Relaxed surfaces of Y4ZrRh2N (C2/c)

Miller indices refer to the conventional cell with roughly a = 15.6 Å, b = 6.5 Å, c = 6.8 Å, beta = 96.5°. A slab's termination, or an adsorbate's site, needn't be the most stable one. Unless it was free, the lattice is the bulk crystal's, which may come from another functional.

A (100) slab (4 N, 8 Rh, 16 Y and 4 Zr atoms), relaxed in PBEsol with the first 12 atoms held:
32
Lattice="6.3868 0 0 0 6.7163 0 0 0 28.9558" pbc="T T F"
Zr 0.385 0.986 11.994
Zr 6.002 4.344 11.994
Y 4.078 2.08 13.535
Rh 1.313 2.855 13.5
Y 2.309 5.438 13.535
Rh 5.074 6.213 13.5
Y 0.336 1.016 15.42
Y 6.051 4.374 15.42
N 4.79 2.319 15.879
N 1.597 5.677 15.879
Y 3.529 0.263 16.338
Y 2.858 3.621 16.338
Y 3.488 1.656 7.822
Y 2.899 5.014 7.822
N 1.739 3.03 8.271
N 4.647 6.388 8.271
Y 0.263 1.025 8.538
Y 6.124 4.383 8.538
Rh 5.098 2.523 10.383
Rh 1.289 5.881 10.383
Y 2.311 3.224 10.551
Y 4.076 6.582 10.551
Y 5.482 2.54 18.236
Y 0.905 5.898 18.236
Rh 1.851 1.808 18.281
Rh 4.535 5.167 18.281
Zr 3.575 0.325 19.748
Zr 2.812 3.684 19.748
Y 0.772 1.358 21.132
Rh 4.507 2.253 21.11
Y 5.615 4.716 21.132
Rh 1.88 5.611 21.11

A (110) slab (4 N, 8 Rh, 16 Y and 4 Zr atoms), relaxed in PBEsol with the first 13 atoms held:
32
Lattice="6.7163 0 0 -0.693 8.4011 0 0 0 26.18" pbc="T T F"
Y 3.251 2.456 10.987
Y 1.016 7.801 11.05
Rh 2.855 5.653 11.224
Y 5.438 5.307 12.158
N 5.677 7.746 12.39
Y -0.107 1.784 12.623
Rh 2.475 1.438 13.557
Y 3.621 7.691 13.731
Y 2.08 4.635 13.794
Y 0.263 7.436 14.352
Rh 6.213 4.224 14.702
Zr 4.344 2.478 14.988
N 2.319 6.532 15.344
Rh 2.424 3.818 7.845
Y 4.211 1.766 7.88
Y 2.095 6.984 7.939
Y 1.036 1.384 8.424
Rh -0.462 6.714 8.833
Zr 4.355 4.884 9.133
N 3.019 0.548 9.36
Zr 0.97 4.599 9.786
Rh 5.866 2.722 9.991
Y 4.422 8.051 10.4
Zr 0.943 2.178 15.702
Rh 5.79 0.425 16.106
Y 4.38 5.661 16.259
Y 3.197 0.08 16.848
Rh 2.941 3.148 17.029
Y 1.132 5.302 16.956
N 5.828 5.455 18.044
Y 5.407 3.239 18.103
Y 5.89 7.559 18.459

A (30-1) slab (10 N, 20 Rh, 40 Y and 10 Zr atoms), relaxed in PBEsol:
80
Lattice="6.3868 0 0 0 24.3632 0 0 0 24.8472" pbc="T T F"
Y 6.089 6.013 7.686
Y 3.491 18.194 7.686
Y 2.384 9.279 7.808
Y 0.809 21.461 7.808
Zr 5.914 10.965 8.193
Zr 3.666 23.147 8.193
Rh 4.979 8.601 8.303
Rh 4.601 20.783 8.303
Y 2.832 3.481 8.53
N 4.479 4.903 8.542
Y 0.362 15.663 8.53
N 5.101 17.085 8.542
Y 0.956 0.637 8.575
Y 2.238 12.819 8.575
Rh 4.696 1.075 8.664
Rh 4.884 13.257 8.664
Y 5.886 3.466 9.792
Y 3.72 6.583 9.839
Y 3.694 15.648 9.792
Y 5.86 18.764 9.839
Rh 1.288 10.659 10.104
Rh 1.906 22.841 10.104
N 1.579 2.249 10.215
Rh 1.046 5.82 10.224
Zr 0.267 8.252 10.238
N 1.614 14.43 10.215
Rh 2.147 18.002 10.224
Zr 2.926 20.434 10.238
Y 4.05 10.224 10.707
Y 5.531 22.406 10.707
Y 3.453 0.906 10.885
Y 6.127 13.087 10.885
Y 0.277 0.987 11.939
Y 2.187 3.899 11.89
Y 2.917 13.169 11.939
Y 1.007 16.08 11.89
Zr 5.838 5.716 12.424
Rh 4.975 8.128 12.358
N 4.79 11.807 12.424
Zr 3.743 17.898 12.424
Rh 4.605 20.31 12.358
N 4.79 23.989 12.424
Rh 4.975 3.304 12.489
Rh 4.605 15.485 12.489
Y 0.277 10.445 12.908
Y 2.917 22.627 12.908
Y 2.187 7.534 12.958
Y 1.007 19.715 12.958
Y 3.453 10.527 13.963
Y 6.127 22.708 13.963
Y 4.05 1.208 14.14
Y 5.531 13.389 14.14
Zr 0.267 3.18 14.609
Rh 1.046 5.612 14.623
N 1.579 9.184 14.633
Zr 2.926 15.362 14.609
Rh 2.147 17.793 14.623
N 1.614 21.365 14.633
Rh 1.288 0.773 14.743
Rh 1.906 12.954 14.743
Y 3.72 4.85 15.008
Y 5.86 17.031 15.008
Y 5.886 7.966 15.055
Y 3.694 20.148 15.055
Rh 4.696 10.357 16.183
Rh 4.884 22.539 16.183
N 4.479 6.529 16.305
Y 2.832 7.951 16.317
Y 0.956 10.795 16.272
N 5.101 18.71 16.305
Y 0.362 20.132 16.317
Y 2.238 22.976 16.272
Rh 4.979 2.831 16.544
Rh 4.601 15.013 16.544
Zr 5.914 0.467 16.655
Zr 3.666 12.649 16.655
Y 2.384 2.153 17.039
Y 0.809 14.335 17.039
Y 6.089 5.42 17.161
Y 3.491 17.601 17.161

A (31-1) slab (6 N, 12 Rh, 24 Y and 6 Zr atoms), relaxed in PBEsol:
48
Lattice="9.2682 0 0 2.1642 10.1082 0 0 0 25.9546" pbc="T T F"
Y 5.523 0.677 7.792
Y 7.678 7.329 8.073
Y 0.311 1.415 8.549
Zr 4.772 3.702 8.812
Y 4.953 9.229 8.783
Rh 2.969 1.93 9.263
N 7.351 9.17 9.333
Rh 5.548 6.02 9.413
N 2.778 9.429 9.431
Rh 6.938 2.236 9.459
Rh 9.643 6.285 9.772
Y 9.787 9.215 9.995
Zr 7.754 4.654 10.111
Y 3.02 7.032 10.255
Y 4.828 0.951 10.987
Y 1.569 3.696 11.137
Y 6.717 7.63 11.237
Y 1.256 0.299 11.562
Y 5.118 4.365 11.981
Y 7.763 2.093 12.222
Zr 9.697 6.608 12.351
Rh 7.693 5.016 12.796
Rh 10.449 9.016 12.815
N 0.849 2.094 12.977
N 5.483 2.094 12.977
Rh 2.682 5.28 13.139
Rh 5.438 9.28 13.159
Zr 3.434 7.688 13.604
Y 3.203 2.095 13.733
Y 8.013 9.931 13.973
Y 9.71 3.889 14.393
Y 6.414 6.667 14.718
Y 0.13 0.492 14.818
Y 6.138 3.237 14.967
Y 10.11 7.264 15.699
Zr 5.376 9.643 15.844
Y 3.344 5.081 15.959
Rh 3.488 8.011 16.182
Rh 4.028 1.952 16.496
N 1.085 4.867 16.523
Rh 7.583 8.276 16.541
N 5.78 5.127 16.622
Rh 7.998 2.258 16.691
Zr 6.195 0.486 17.142
Y 8.178 5.067 17.172
Y 1.387 2.773 17.405
Y 5.453 6.967 17.882
Y 5.443 3.511 18.163

A (11-1) slab (6 N, 12 Rh, 24 Y and 6 Zr atoms), relaxed in PBEsol:
48
Lattice="8.4296 0 0 2.9717 8.7789 0 0 0 28.5704" pbc="T T F"
Y 6.749 5.881 7.774
Rh 5.681 8.373 8.373
Zr 3.612 6.806 8.507
Rh 4.52 4.546 8.795
Y 9.778 4.536 8.928
Y 8.934 7.935 9.202
Y 4.088 1.858 9.539
N 7.868 5.802 9.695
Y 0.412 0.918 9.919
N 6.358 1.327 9.867
Y 6.796 3.576 10.273
Y 5.968 7.143 10.718
Rh 2.698 7.206 10.937
Rh 1.495 3.131 11.232
Zr 3.647 4.786 11.206
Y 8.864 5.794 11.922
Y 6.243 0.718 12.163
Rh 5.263 3.459 12.7
Zr 3.08 1.795 12.824
Rh 6.907 8.184 13.209
Y 3.711 8.228 13.431
Y 8.36 2.915 13.646
Y 6.372 5.656 14.191
N 7.292 0.79 14.285
N 8.778 5.179 14.285
Y 2.754 4.703 14.379
Y 9.196 7.443 14.924
Y 5.415 2.131 15.14
Rh 2.219 2.175 15.361
Zr 6.046 8.564 15.746
Rh 3.863 6.899 15.87
Y 8.341 0.861 16.408
Y 8.692 4.564 16.648
Rh 7.631 7.227 17.338
Zr 5.479 5.573 17.364
Rh 6.428 3.153 17.633
Y 3.158 3.216 17.852
Y 2.33 6.783 18.297
N 8.226 0.253 18.704
Y 5.742 0.662 18.651
N 9.687 4.557 18.875
Y 5.038 8.501 19.031
Y 8.622 2.424 19.368
Y 7.777 5.823 19.642
Rh 4.606 5.813 19.775
Zr 5.514 3.552 20.063
Rh 3.445 1.986 20.197
Y 2.377 4.478 20.797

A (111) slab (6 N, 12 Rh, 24 Y and 6 Zr atoms), relaxed in PBEsol with the first 16 atoms held:
48
Lattice="8.4296 0 0 -1.8674 9.0782 0 0 0 28.0026" pbc="T T F"
Y 4.842 3.091 12.006
Y -1.062 5.34 12.15
N 7.253 2.909 12.467
N 6.32 7.448 12.467
Y 7.139 0.478 12.785
Y 1.235 2.727 12.929
Zr 2.113 5.936 13.294
Y -0.239 8.157 13.901
Rh 2.98 8.411 13.995
Rh 3.699 4.227 14.382
Y 5.25 6.594 14.505
Y 6.837 3.219 14.785
Rh -0.041 5.586 14.908
Rh 0.677 1.402 15.295
Y 3.896 1.656 15.39
Zr 1.545 3.877 15.997
Y 1.174 1.42 7.91
Y 5.445 7.716 7.886
N -0.822 7.976 8.154
Y -0.647 5.404 8.446
N 0.507 3.478 8.501
Y 1.546 7.993 8.574
Zr 4.587 1.964 8.939
Y 2.321 4.248 9.578
Rh 5.432 4.556 9.608
Rh 6.127 0.184 9.91
Y 7.599 2.608 10.179
Rh 2.462 1.587 10.452
Y -1.079 8.283 10.508
Rh 1.228 6.511 10.865
Y 4.441 6.723 11.081
Zr 2.105 8.967 11.603
Y 2.416 7.108 16.354
Y 6.797 0.253 16.53
N 5.73 2.369 16.941
N 4.828 6.895 16.878
Y 4.671 4.487 17.17
Y -1.183 6.778 17.248
Zr 1.641 0.838 17.611
Y 7.641 3.066 18.213
Rh 2.387 3.22 18.307
Rh 1.476 8.155 18.717
Y 4.717 1.565 18.91
Rh 7.946 0.399 19.08
Y 4.534 7.281 19.127
Y 1.306 5.517 19.442
Rh 6.974 5.64 19.642
Zr -0.645 8.023 20.183

A (311) slab (8 N, 16 Rh, 32 Y and 8 Zr atoms), relaxed in PBEsol:
64
Lattice="9.2682 0 0 -3.1686 10.7441 0 0 0 28.0786" pbc="T T F"
Y 7.132 6.957 7.805
Y 2.716 2.625 7.88
Zr 8.252 0.54 8.097
Y 2.358 9.472 8.072
Rh 4.961 8.787 8.688
N 3.028 4.502 8.913
Rh -0.028 8.317 8.912
Y 5.399 4.197 9.019
Y 0.662 5.509 8.959
Rh 5.911 1.392 9.078
N 7.543 5.169 9.054
Rh 0.952 1.303 9.569
Zr -2.209 9.389 10.024
Y 3.697 6.816 10.247
Y 3.616 0.449 10.406
Y 8.207 2.976 10.372
Y 2.644 3.615 11.031
Y 4.08 10.514 11.016
Y 7.307 6.2 11.164
Zr 0.734 8.011 11.303
Rh 0.644 5.39 11.862
Rh 4.883 5.167 12.165
Y 5.535 2.427 12.331
Y 0.954 1.076 12.427
N 3.257 1.717 12.418
N 7.865 1.774 12.37
Rh -1.518 9.044 12.497
Rh 2.717 8.741 12.783
Zr 2.659 6.106 13.361
Y 5.269 8.061 13.565
Y -0.737 3.695 13.728
Y 0.714 10.511 13.743
Y 7.477 0.502 14.335
Y -0.341 7.318 14.351
Y 2.922 2.952 14.514
Zr 5.532 4.908 14.717
Rh 5.474 2.272 15.296
Rh 0.44 1.97 15.582
Y 2.657 8.587 15.748
N 0.326 9.24 15.709
N 4.934 9.296 15.661
Y -2.032 9.937 15.652
Rh 3.308 5.847 15.913
Rh 7.548 5.624 16.217
Zr 7.457 3.002 16.775
Y 0.884 4.813 16.914
Y 5.547 7.399 17.048
Y 4.111 0.5 17.063
Y -0.016 8.038 17.707
Y 4.575 10.564 17.672
Y 4.494 4.197 17.831
Zr 1.132 1.625 18.055
Rh -2.029 9.71 18.509
N 0.649 5.845 19.025
Rh 2.28 9.621 19
Y 7.529 5.505 19.119
Y 2.792 6.816 19.06
Rh 8.219 2.696 19.167
N 5.163 6.511 19.165
Rh 3.23 2.226 19.391
Y 5.833 1.541 20.007
Zr -0.061 10.473 19.981
Y 5.475 8.389 20.199
Y 1.059 4.057 20.273
